Relaxed surfaces of In3AlP4 (P-43m)

Miller indices refer to the conventional cell with roughly a = 5.8 Å. A slab's termination, or an adsorbate's site, needn't be the most stable one. Unless it was free, the lattice is the bulk crystal's, which may come from another functional.

A (110) slab (3 Al, 9 In and 12 P atoms), relaxed in r2SCAN with the first 8 atoms held:
24
Lattice="5.7932 0 0 0 8.1928 0 0 0 24.6744" pbc="T T F"
In 0 0 11.266
P 4.411 2.142 11.266
Al 0 4.096 11.266
P 4.411 6.051 11.266
P 1.382 4.096 13.221
In 2.897 2.048 13.315
In 2.897 6.145 13.315
P 1.382 0 13.408
P 4.283 1.935 6.951
P 4.283 6.258 6.951
Al 5.405 0 7.637
In 5.428 4.096 7.558
P 1.414 0 9.135
In 2.936 2.05 9.138
In 2.936 6.142 9.138
P 1.419 4.096 9.339
Al 0.02 0 15.402
P 4.441 1.957 15.363
In 0.053 4.096 15.444
P 4.441 6.236 15.363
In 2.519 2.014 16.985
In 2.519 6.179 16.985
P 1.13 0 17.489
P 1.332 4.096 17.678

A (100) slab (3 Al, 9 In and 12 P atoms), relaxed in r2SCAN:
24
Lattice="5.7932 0 0 0 5.7932 0 0 0 31.7196" pbc="T T F"
In 2.897 0 8.284
P 4.663 1.566 8.589
P 1.13 4.227 8.589
In 2.897 2.897 10.028
Al 0 0 10.065
P 1.396 1.38 11.45
P 4.398 4.413 11.45
In 2.897 0 12.975
In 0 2.897 12.952
P 4.417 1.385 14.478
P 1.376 4.408 14.478
Al 0 0 15.86
In 2.897 2.897 15.86
P 1.385 1.376 17.242
P 4.408 4.417 17.242
In 0 2.897 18.745
In 2.897 0 18.768
P 4.413 1.396 20.269
P 1.38 4.398 20.269
Al 0 0 21.654
In 2.897 2.897 21.691
P 1.566 1.13 23.13
P 4.227 4.663 23.13
In 0 2.897 23.436

A (210) slab (4 Al, 12 In and 16 P atoms), relaxed in r2SCAN with the first 14 atoms held:
32
Lattice="5.7932 0 0 0 12.954 0 0 0 24.5851" pbc="T T F"
In 0 1.295 10.32
In 2.897 7.772 10.32
P 1.382 9.745 10.879
P 4.411 3.327 10.997
Al 0 5.182 11.615
In 2.897 11.659 11.615
P 4.411 7.036 12.234
P 1.382 0.618 12.352
In 2.897 2.591 12.911
In 0 9.068 12.911
P 1.382 4.563 13.47
P 4.411 11.099 13.588
Al 0 0 14.206
In 2.897 6.477 14.206
In 0.287 7.403 7.085
P 2.075 10.182 7.427
P 1.326 1.843 8.156
P 3.864 8.977 8.227
In 2.549 12.587 8.179
Al 0.029 10.274 9.029
In 2.491 3.72 9.365
P 1.215 5.881 9.645
P 4.545 12.198 9.646
P 1.617 8.509 14.852
P 4.297 1.825 14.981
In 5.453 4.125 15.319
In 3 10.566 15.628
Al 5.573 8.213 16.195
P 0.874 11.897 16.24
P 4.343 6.168 16.368
In 1.797 1.645 16.616
P 5.152 10.396 17.137

A (331) slab (8 Al, 24 In and 32 P atoms), relaxed in r2SCAN with the first 27 atoms held:
64
Lattice="8.1928 0 0 4.0964 17.8559 0 0 0 24.0816" pbc="T T F"
P 2.142 3.353 9.949
P 6.051 3.353 9.949
P 4.096 12.132 10.01
Al 4.096 4.699 10.266
In 8.193 4.699 10.266
In 6.145 13.627 10.266
In 10.241 13.627 10.266
P 8.193 17.813 11.157
P 2.142 8.992 11.278
P 6.051 8.992 11.278
P 4.096 17.77 11.339
In 2.048 1.41 11.595
In 6.145 1.41 11.595
Al 4.096 10.338 11.595
In 8.193 10.338 11.595
P 4.096 5.596 12.486
P 6.051 14.631 12.607
P 10.334 14.631 12.607
P 8.193 5.553 12.668
In 2.048 7.048 12.924
In 6.145 7.048 12.924
Al 4.096 15.976 12.924
In 8.193 15.976 12.924
P 4.096 11.235 13.815
P 1.955 2.414 13.936
P 6.238 2.414 13.936
P 8.193 11.192 13.997
P 8.193 0.787 7.043
P 4.097 0.54 7.213
P 6.274 9.755 7.155
P 10.113 9.754 7.154
In 4.097 10.67 7.924
In 2.076 1.735 7.974
In 6.118 1.736 7.974
Al 8.194 10.673 8.069
P 8.194 6.376 8.433
P 6.252 15.41 8.527
P 10.135 15.409 8.526
P 4.098 6.312 8.599
In 2.048 7.761 8.816
In 6.147 7.761 8.815
In 4.097 16.706 8.788
Al 8.195 16.689 8.891
P 8.193 12.17 9.911
In 4.096 3.803 14.304
Al 8.193 3.774 14.29
In 6.139 12.72 14.317
In 10.247 12.72 14.316
Al 8.192 9.224 15.14
In 2.029 0.317 15.204
In 6.163 0.317 15.204
In 4.096 9.234 15.211
P 4.096 16.736 15.258
P 1.943 7.996 15.5
P 6.249 7.997 15.501
P 8.193 16.808 15.546
In 2.009 5.674 16.506
In 6.183 5.674 16.506
Al 8.193 14.634 16.472
P 8.193 4.231 16.636
In 4.096 14.578 16.589
P 6.274 13.384 16.847
P 10.111 13.383 16.846
P 4.096 4.395 16.858
